Relaxed structures from a DFT study of the reaction Cu* + AlCl3(g) → [1 Al in Cu's place, with 2 Cl adsorbed]* + CuCl(g) at a top Cu atom (originally bonded to 1 O) on bare Cu2O(111)

They can include metastable forms and reference structures, such as a clean host or a free molecule. Learned potentials proposed many of the starting structures, and made any amorphous part.

A slab (64 Cu and 32 O atoms), relaxed in r2SCAN+rVV10 with the first 48 atoms held:
96
Lattice="11.9648 0 0 -5.9824 10.3618 0 0 0 27.5" pbc="T T F"
O 3.5 1.739 6
O 9.482 1.739 6
O 0.509 6.92 6
O 6.491 6.92 6
Cu -1.04 2.603 6.627
Cu 4.942 2.603 6.627
Cu -4.031 7.784 6.627
Cu 1.951 7.784 6.627
Cu 3.378 0.077 6.687
Cu 9.361 0.077 6.687
Cu 2.124 2.662 6.716
Cu 8.107 2.662 6.716
Cu 0.387 5.258 6.687
Cu 6.369 5.258 6.687
Cu -0.867 7.843 6.716
Cu 5.116 7.843 6.716
O 0.505 3.472 7.111
O 6.487 3.472 7.111
O -2.486 8.653 7.111
O 3.496 8.653 7.111
Cu -2.011 4.684 7.224
Cu 3.971 4.684 7.224
Cu -5.002 9.865 7.224
Cu 0.98 9.865 7.224
O -0.15 0.395 8.472
O 5.833 0.395 8.472
O -3.141 5.576 8.472
O 2.841 5.576 8.472
Cu 0.05 3.676 8.914
Cu 6.032 3.676 8.914
Cu -2.941 8.857 8.914
Cu 3.041 8.857 8.914
Cu 1.334 1.229 9.211
Cu 4.325 1.218 9.158
Cu 7.316 1.229 9.211
Cu 10.307 1.218 9.158
Cu -1.658 6.41 9.211
Cu 1.334 6.399 9.158
Cu 4.325 6.41 9.211
Cu 7.316 6.399 9.158
Cu 2.772 3.872 9.252
Cu 8.754 3.872 9.252
Cu -0.219 9.053 9.252
Cu 5.763 9.053 9.252
O 2.842 2.11 9.836
O 8.824 2.11 9.836
O -0.149 7.291 9.836
O 5.833 7.291 9.836
O 5.639 3.943 10.713
O 2.645 9.121 10.713
O -0.203 3.732 10.751
O -3.195 8.909 10.751
Cu 7.255 4.672 11.279
Cu 1.25 4.759 11.296
Cu -1.743 9.94 11.293
Cu 4.262 9.851 11.276
Cu -0.156 1.994 11.391
Cu 5.627 2.247 11.447
Cu 4.17 4.849 11.393
Cu -3.146 7.172 11.393
Cu 2.636 7.425 11.449
Cu 1.178 10.03 11.391
Cu -1.692 4.565 11.455
Cu -4.684 9.744 11.453
Cu 2.74 1.879 11.665
Cu 8.55 2.206 11.662
Cu -0.251 7.059 11.665
Cu 5.558 7.387 11.662
O 11.77 0.266 12.054
O 5.666 0.522 12.077
O 8.78 5.446 12.061
O 2.677 5.701 12.081
Cu 10.575 0.537 13.496
O 2.702 1.612 13.507
O 8.237 2.395 13.492
Cu 7.585 5.718 13.502
O -0.291 6.792 13.508
O 5.247 7.575 13.492
Cu -0.734 9.767 13.549
Cu 2.258 4.587 13.555
Cu 8.215 0.596 13.922
Cu 1.134 2.496 13.932
Cu 3.976 2.897 13.879
Cu 9.983 2.856 13.88
Cu 6.707 3.365 13.856
Cu -0.213 4.984 13.878
Cu 5.225 5.776 13.925
Cu -1.858 7.678 13.932
Cu 6.991 8.038 13.88
Cu 0.985 8.077 13.875
Cu 3.717 8.546 13.853
Cu -3.204 10.166 13.878
O -0.361 3.303 14.526
O 5.18 4.077 14.515
O -3.353 8.485 14.526
O 2.188 9.258 14.509

A slab (1 Al, 2 Cl, 63 Cu and 32 O atoms), relaxed in r2SCAN+rVV10 with the first 48 atoms held:
98
Lattice="11.9648 0 0 -5.9824 10.3618 0 0 0 27.5" pbc="T T F"
O 3.5 1.739 6
O 9.482 1.739 6
O 0.509 6.92 6
O 6.491 6.92 6
Cu -1.04 2.603 6.627
Cu 4.942 2.603 6.627
Cu -4.031 7.784 6.627
Cu 1.951 7.784 6.627
Cu 3.378 0.077 6.687
Cu 9.361 0.077 6.687
Cu 2.124 2.662 6.716
Cu 8.107 2.662 6.716
Cu 0.387 5.258 6.687
Cu 6.369 5.258 6.687
Cu -0.867 7.843 6.716
Cu 5.116 7.843 6.716
O 0.505 3.472 7.111
O 6.487 3.472 7.111
O -2.486 8.653 7.111
O 3.496 8.653 7.111
Cu -2.011 4.684 7.224
Cu 3.971 4.684 7.224
Cu -5.002 9.865 7.224
Cu 0.98 9.865 7.224
O -0.15 0.395 8.472
O 5.833 0.395 8.472
O -3.141 5.576 8.472
O 2.841 5.576 8.472
Cu 0.05 3.676 8.914
Cu 6.032 3.676 8.914
Cu -2.941 8.857 8.914
Cu 3.041 8.857 8.914
Cu 1.334 1.229 9.211
Cu 4.325 1.218 9.158
Cu 7.316 1.229 9.211
Cu 10.307 1.218 9.158
Cu -1.658 6.41 9.211
Cu 1.334 6.399 9.158
Cu 4.325 6.41 9.211
Cu 7.316 6.399 9.158
Cu 2.772 3.872 9.252
Cu 8.754 3.872 9.252
Cu -0.219 9.053 9.252
Cu 5.763 9.053 9.252
O 2.842 2.11 9.836
O 8.824 2.11 9.836
O -0.149 7.291 9.836
O 5.833 7.291 9.836
O 5.575 3.875 10.685
O -0.269 3.982 10.718
O -3.183 9.066 10.74
O 2.779 8.871 10.77
Cu -0.161 2.197 11.242
Cu 5.684 2.128 11.311
Cu 4.119 4.842 11.293
Cu -3.281 7.298 11.298
Cu 4.291 9.811 11.343
Cu 7.06 4.75 11.37
Cu -1.821 4.76 11.377
Cu 1.323 9.849 11.41
Cu -1.673 9.922 11.382
Cu -4.659 9.958 11.412
Cu 1.203 4.829 11.486
Cu 2.58 2.342 11.647
Cu 8.543 2.219 11.659
Cu 2.788 7.223 11.703
Cu -0.11 7.349 11.678
Cu 5.845 7.42 11.676
O -0.219 0.451 11.923
O 5.811 0.429 12.029
O 8.588 5.557 11.992
O 2.735 5.447 12.435
Cu 10.746 1.291 13.286
O 8.073 2.415 13.456
O 2.334 2.744 13.484
Cu 6.462 3.334 13.474
O -0.14 7.483 13.526
O 5.972 7.529 13.526
Cu -2.932 6.438 13.62
Cu 2.738 0.912 13.747
Cu 5.597 5.745 13.75
Cu 4.384 8.473 13.744
Cu 8.479 0.635 13.827
Cu 0.483 3.174 13.769
Al 3.05 4.36 13.827
Cu -4.422 8.469 13.777
Cu -1.657 8.497 13.835
Cu 1.408 8.453 13.801
Cu 5.734 0.409 13.905
Cu 9.608 3.279 13.947
Cu -0.576 5.741 13.931
O 4.787 4.082 14.091
O 2.903 9.318 14.324
O -3.064 9.547 14.267
O -0.889 4.078 14.554
Cu 4.928 2.478 15.109
Cl 2.232 5.258 15.571
Cl 5.505 0.676 16.055

A slab (1 Al, 2 Cl, 63 Cu and 32 O atoms), relaxed in r2SCAN+rVV10 with the first 48 atoms held:
98
Lattice="11.9648 0 0 -5.9824 10.3618 0 0 0 27.5" pbc="T T F"
O 3.5 1.739 6
O 9.482 1.739 6
O 0.509 6.92 6
O 6.491 6.92 6
Cu -1.04 2.603 6.627
Cu 4.942 2.603 6.627
Cu -4.031 7.784 6.627
Cu 1.951 7.784 6.627
Cu 3.378 0.077 6.687
Cu 9.361 0.077 6.687
Cu 2.124 2.662 6.716
Cu 8.107 2.662 6.716
Cu 0.387 5.258 6.687
Cu 6.369 5.258 6.687
Cu -0.867 7.843 6.716
Cu 5.116 7.843 6.716
O 0.505 3.472 7.111
O 6.487 3.472 7.111
O -2.486 8.653 7.111
O 3.496 8.653 7.111
Cu -2.011 4.684 7.224
Cu 3.971 4.684 7.224
Cu -5.002 9.865 7.224
Cu 0.98 9.865 7.224
O -0.15 0.395 8.472
O 5.833 0.395 8.472
O -3.141 5.576 8.472
O 2.841 5.576 8.472
Cu 0.05 3.676 8.914
Cu 6.032 3.676 8.914
Cu -2.941 8.857 8.914
Cu 3.041 8.857 8.914
Cu 1.334 1.229 9.211
Cu 4.325 1.218 9.158
Cu 7.316 1.229 9.211
Cu 10.307 1.218 9.158
Cu -1.658 6.41 9.211
Cu 1.334 6.399 9.158
Cu 4.325 6.41 9.211
Cu 7.316 6.399 9.158
Cu 2.772 3.872 9.252
Cu 8.754 3.872 9.252
Cu -0.219 9.053 9.252
Cu 5.763 9.053 9.252
O 2.842 2.11 9.836
O 8.824 2.11 9.836
O -0.149 7.291 9.836
O 5.833 7.291 9.836
O -0.266 3.915 10.727
O 5.654 3.891 10.71
O -3.219 9.155 10.713
O 2.71 8.81 10.757
Cu -0.22 2.142 11.281
Cu 5.707 2.141 11.322
Cu 4.156 4.809 11.294
Cu 7.162 4.783 11.336
Cu 4.201 9.761 11.349
Cu -1.764 4.803 11.361
Cu -3.243 7.436 11.397
Cu 1.275 9.806 11.409
Cu -4.717 9.978 11.417
Cu -1.692 9.956 11.373
Cu 1.219 4.777 11.453
Cu 2.536 2.314 11.644
Cu 8.518 2.078 11.661
Cu -0.234 7.21 11.674
Cu 2.73 7.155 11.677
Cu 5.797 7.398 11.675
O 11.649 0.394 11.936
O 8.674 5.674 11.937
O 5.8 0.436 12.022
O 2.746 5.382 12.416
Cu 10.651 1.175 13.324
O 7.985 2.177 13.452
O 2.259 2.729 13.486
Cu 6.537 3.353 13.535
O -0.397 7.219 13.513
O 5.855 7.474 13.53
Cu 2.638 0.894 13.726
Cu 8.211 5.25 13.722
Cu 4.219 8.32 13.74
Cu -1.81 8.393 13.675
Cu -4.566 8.46 13.69
Cu 8.374 0.398 13.814
Cu 0.403 3.064 13.844
Al 3.029 4.315 13.826
Cu 5.628 5.677 13.81
Cu 1.163 8.198 13.761
Cu 5.618 0.249 13.886
Cu -0.83 5.478 13.934
Cu 9.446 3.08 14.062
O 4.769 4.019 14.099
O -3.165 9.505 14.122
O 2.67 9.049 14.29
O -1.03 3.834 14.662
Cu 4.896 2.379 15.043
Cl 2.191 5.239 15.544
Cl 5.397 0.572 16.025

A slab (1 Al, 2 Cl, 63 Cu and 32 O atoms), relaxed in r2SCAN+rVV10 with the first 48 atoms held:
98
Lattice="11.9648 0 0 -5.9824 10.3618 0 0 0 27.5" pbc="T T F"
O 3.5 1.739 6
O 9.482 1.739 6
O 0.509 6.92 6
O 6.491 6.92 6
Cu -1.04 2.603 6.627
Cu 4.942 2.603 6.627
Cu -4.031 7.784 6.627
Cu 1.951 7.784 6.627
Cu 3.378 0.077 6.687
Cu 9.361 0.077 6.687
Cu 2.124 2.662 6.716
Cu 8.107 2.662 6.716
Cu 0.387 5.258 6.687
Cu 6.369 5.258 6.687
Cu -0.867 7.843 6.716
Cu 5.116 7.843 6.716
O 0.505 3.472 7.111
O 6.487 3.472 7.111
O -2.486 8.653 7.111
O 3.496 8.653 7.111
Cu -2.011 4.684 7.224
Cu 3.971 4.684 7.224
Cu -5.002 9.865 7.224
Cu 0.98 9.865 7.224
O -0.15 0.395 8.472
O 5.833 0.395 8.472
O -3.141 5.576 8.472
O 2.841 5.576 8.472
Cu 0.05 3.676 8.914
Cu 6.032 3.676 8.914
Cu -2.941 8.857 8.914
Cu 3.041 8.857 8.914
Cu 1.334 1.229 9.211
Cu 4.325 1.218 9.158
Cu 7.316 1.229 9.211
Cu 10.307 1.218 9.158
Cu -1.658 6.41 9.211
Cu 1.334 6.399 9.158
Cu 4.325 6.41 9.211
Cu 7.316 6.399 9.158
Cu 2.772 3.872 9.252
Cu 8.754 3.872 9.252
Cu -0.219 9.053 9.252
Cu 5.763 9.053 9.252
O 2.842 2.11 9.836
O 8.824 2.11 9.836
O -0.149 7.291 9.836
O 5.833 7.291 9.836
O 5.602 3.911 10.686
O -3.2 9.032 10.741
O 2.609 9.03 10.702
O -0.134 3.808 10.771
Cu -0.194 2.017 11.318
Cu 7.155 4.737 11.298
Cu 4.077 4.766 11.278
Cu -3.21 7.278 11.326
Cu 4.197 9.777 11.308
Cu -1.694 9.996 11.271
Cu 5.606 2.208 11.418
Cu -1.669 4.662 11.371
Cu 1.178 9.967 11.43
Cu 2.611 7.343 11.486
Cu -4.719 9.774 11.513
Cu 2.455 2.035 11.631
Cu 8.477 2.312 11.649
Cu 1.319 4.698 11.561
Cu -0.11 7.066 11.648
Cu 5.543 7.279 11.702
O 8.732 5.521 11.898
O 11.673 0.264 12.006
O 5.709 0.517 12.139
O 2.771 5.654 12.326
Cu 10.469 1.044 13.277
O 2.016 1.988 13.436
O 7.902 2.658 13.402
Cu -3.914 8.274 13.448
O -0.016 6.86 13.463
O 4.905 7.156 13.496
Cu 6.33 3.578 13.644
Cu 3.525 3.001 13.741
Cu 3.753 8.666 13.718
Cu -1.088 10.142 13.662
Cu 8.121 0.875 13.83
Cu -3.222 5.812 13.758
Al 3.758 5.784 13.821
Cu 1.118 8.314 13.787
Cu 2.555 0.317 13.902
Cu 0.426 2.734 13.984
O 4.728 4.354 14.03
Cu -0.54 5.207 14.033
Cu -1.495 7.813 13.966
Cu 9.546 3.154 14.056
Cu 6.454 6.699 14.415
O 2.313 9.553 14.377
O -2.569 9.204 14.549
O -0.884 3.629 14.828
Cl 2.555 6.158 15.534
Cl 7.957 6.052 15.779

A slab (1 Al, 2 Cl, 63 Cu and 32 O atoms), relaxed in r2SCAN+rVV10 with the first 48 atoms held:
98
Lattice="11.9648 0 0 -5.9824 10.3618 0 0 0 27.5" pbc="T T F"
O 3.5 1.739 6
O 9.482 1.739 6
O 0.509 6.92 6
O 6.491 6.92 6
Cu -1.04 2.603 6.627
Cu 4.942 2.603 6.627
Cu -4.031 7.784 6.627
Cu 1.951 7.784 6.627
Cu 3.378 0.077 6.687
Cu 9.361 0.077 6.687
Cu 2.124 2.662 6.716
Cu 8.107 2.662 6.716
Cu 0.387 5.258 6.687
Cu 6.369 5.258 6.687
Cu -0.867 7.843 6.716
Cu 5.116 7.843 6.716
O 0.505 3.472 7.111
O 6.487 3.472 7.111
O -2.486 8.653 7.111
O 3.496 8.653 7.111
Cu -2.011 4.684 7.224
Cu 3.971 4.684 7.224
Cu -5.002 9.865 7.224
Cu 0.98 9.865 7.224
O -0.15 0.395 8.472
O 5.833 0.395 8.472
O -3.141 5.576 8.472
O 2.841 5.576 8.472
Cu 0.05 3.676 8.914
Cu 6.032 3.676 8.914
Cu -2.941 8.857 8.914
Cu 3.041 8.857 8.914
Cu 1.334 1.229 9.211
Cu 4.325 1.218 9.158
Cu 7.316 1.229 9.211
Cu 10.307 1.218 9.158
Cu -1.658 6.41 9.211
Cu 1.334 6.399 9.158
Cu 4.325 6.41 9.211
Cu 7.316 6.399 9.158
Cu 2.772 3.872 9.252
Cu 8.754 3.872 9.252
Cu -0.219 9.053 9.252
Cu 5.763 9.053 9.252
O 2.842 2.11 9.836
O 8.824 2.11 9.836
O -0.149 7.291 9.836
O 5.833 7.291 9.836
O -0.309 3.85 10.719
O 5.705 4.098 10.667
O -3.237 9.062 10.729
O 2.656 8.768 10.761
Cu 5.866 2.309 11.108
Cu -0.253 2.081 11.287
Cu 4.162 4.882 11.333
Cu 4.161 9.705 11.342
Cu 1.255 9.873 11.329
Cu -1.75 9.978 11.312
Cu -1.759 4.746 11.432
Cu 7.215 4.854 11.424
Cu -4.741 9.894 11.411
Cu 1.155 4.702 11.472
Cu -3.233 7.367 11.467
Cu 8.504 2.06 11.673
Cu 2.496 2.219 11.654
Cu 2.685 7.093 11.669
Cu -0.248 7.164 11.677
Cu 5.766 7.357 11.679
O 5.731 0.586 11.83
O 11.629 0.323 11.91
O -3.222 5.64 12.115
O 2.66 5.31 12.418
Cu 4.628 1.852 13.12
Cu 10.664 1.032 13.356
O 7.993 2.06 13.479
O 2.211 2.608 13.512
O -0.406 7.11 13.526
O 5.794 7.442 13.527
Cu -0.103 10.059 13.535
Cu 5.583 5.569 13.616
Cu 4.16 8.283 13.735
Cu -4.601 8.402 13.702
Cu 2.556 0.757 13.756
Cu 6.508 3.173 13.781
O 4.725 3.845 13.838
Al 3.013 4.22 13.82
Cu -1.788 8.318 13.776
Cu 8.311 0.276 13.86
Cu 0.382 2.929 13.899
Cu 8.242 5.322 13.866
Cu 1.147 8.048 13.899
Cu -0.769 5.353 13.97
Cu 9.492 2.907 14.11
O -3.169 9.394 14.211
O 2.623 8.948 14.404
O -1.014 3.722 14.719
Cl 2.256 5.199 15.539
Cl 7.46 4.784 15.736
